Relaxed point defects in Fe21Al2B6 (Fm-3m)

Each is one defect in a periodic cell, named by the atoms that it adds and removes. Nearby atoms may have rearranged, and its site needn't be the most stable one. Unless it was free, the lattice is the bulk crystal's, which may come from another functional.

One interstitial Ne atom (Al8B24Fe84Ne, net moment 200.3 μB), relaxed in r2SCAN with the lattice free:
117
Lattice="-0.0022 10.7152 -0.0023 -10.7152 0.0023 0.0023 -0.0022 -0.0023 10.7152" pbc="T T T"
Fe -10.668 0.031 0.033
Fe -5.335 5.363 0.01
Fe -6.573 1.232 1.234
Fe -4.142 1.212 1.214
Fe -9.466 4.125 1.234
Fe -1.213 4.112 1.217
Fe -9.486 6.556 1.214
Fe -1.239 6.573 1.213
Fe -6.586 9.485 1.217
Fe -4.125 9.46 1.213
Fe -0.317 1.815 1.817
Fe -5.311 3.505 1.837
Fe -7.193 5.388 1.837
Fe -3.482 5.351 1.826
Fe -5.347 7.217 1.826
Fe -0.044 8.802 1.826
Fe -8.883 10.381 1.817
Fe -1.896 10.654 1.826
Ne -8.716 1.982 1.984
B -10.714 5.354 2.4
B -5.347 10.7 2.398
Al -2.68 2.639 2.64
Al -8.06 8.018 2.64
Al -2.709 7.989 2.691
B -5.322 5.376 2.871
B -0.004 10.695 2.882
Al -7.548 3.15 3.152
Fe -5.311 1.835 3.507
Fe -0.029 3.527 3.528
Fe -8.863 5.388 3.507
Fe -1.831 5.382 3.507
Fe -0.015 7.186 3.507
Fe -5.317 8.867 3.507
Fe -7.172 10.669 3.528
Fe -3.513 10.684 3.507
Fe -9.466 1.232 4.127
Fe -1.213 1.215 4.114
Fe -4.011 4.076 4.078
Fe -4.162 6.537 4.131
Fe -6.622 6.687 4.078
Fe -9.484 9.485 4.114
Fe -1.231 9.467 4.097
Fe -6.258 4.441 4.443
B -2.937 5.348 5.35
Fe -1.851 7.189 5.347
B -5.35 7.762 5.35
B -0.01 8.29 5.339
Fe -3.51 8.847 5.347
B -2.409 10.689 5.339
Fe -5.335 0.008 5.365
Fe -7.193 1.835 5.389
Fe -3.482 1.825 5.353
B -10.714 2.398 5.356
B -5.322 2.869 5.378
Fe -8.863 3.505 5.389
Fe -1.831 3.506 5.384
Fe -10.69 5.363 5.365
B -7.83 5.376 5.378
Fe -8.874 7.217 5.353
Fe -7.193 8.867 5.384
B -8.303 10.7 5.354
Fe -4.162 4.129 6.539
Fe -6.569 6.537 6.539
Fe -9.486 1.213 6.558
Fe -1.239 1.211 6.575
Fe -4.117 6.581 6.583
Fe -9.488 9.46 6.575
Fe -1.237 9.462 6.566
Fe -6.622 4.076 6.689
Fe -5.347 1.825 7.218
Fe -0.015 3.505 7.187
Fe -1.851 5.345 7.19
Fe -8.874 5.351 7.218
Fe -0.01 7.188 7.19
Fe -5.353 8.847 7.19
Fe -7.194 10.684 7.187
Fe -3.51 10.689 7.19
B -0.008 10.69 7.731
B -5.35 5.348 7.763
Al -8.06 2.639 8.02
Al -2.709 2.69 7.991
Al -8.009 7.989 7.991
Al -2.678 8.021 8.023
B -0.01 5.337 8.291
B -5.361 10.689 8.291
Fe -0.044 1.824 8.804
Fe -3.51 5.345 8.849
Fe -5.353 7.189 8.849
Fe -8.875 10.654 8.804
Fe -5.317 3.506 8.869
Fe -7.193 5.382 8.869
Fe -0.013 8.857 8.858
Fe -1.842 10.686 8.858
Fe -6.586 1.215 9.487
Fe -4.125 1.211 9.461
Fe -9.484 4.112 9.487
Fe -1.231 4.095 9.469
Fe -9.488 6.573 9.461
Fe -1.237 6.564 9.463
Fe -6.603 9.467 9.469
Fe -4.134 9.462 9.463
Fe -8.883 1.815 10.383
Fe -1.896 1.824 10.656
B -5.347 2.396 10.701
B -0.004 2.88 10.696
Fe -7.172 3.527 10.671
Fe -3.513 3.505 10.685
B -2.409 5.337 10.69
B -8.303 5.352 10.701
Fe -7.194 7.186 10.685
Fe -3.51 7.188 10.69
B -0.008 7.73 10.692
B -5.361 8.29 10.69
Fe -8.875 8.802 10.656
Fe -1.842 8.857 10.688
B -7.819 10.695 10.696
B -2.969 10.69 10.692
